Relaxed surfaces of ZnInSbTe (R-3m)

Miller indices refer to the conventional cell with roughly a = 4.4 Å, c = 44.6 Å. A slab's termination, or an adsorbate's site, needn't be the most stable one. Unless it was free, the lattice is the bulk crystal's, which may come from another functional.

A (0001) slab (2 In, 2 Sb, 2 Te and 2 Zn atoms), relaxed in r2SCAN+rVV10 with the first 3 atoms held:
8
Lattice="4.4491 0 0 -2.2246 3.8531 0 0 0 26.3137" pbc="T T F"
In 0 2.569 11.299
Te 2.225 1.284 12.613
Zn 2.225 1.284 15.501
Te 0 0 7.21
In 0 2.569 8.498
Sb 0 0 15.935
Sb 0 0 18.774
Zn 0 2.569 18.889
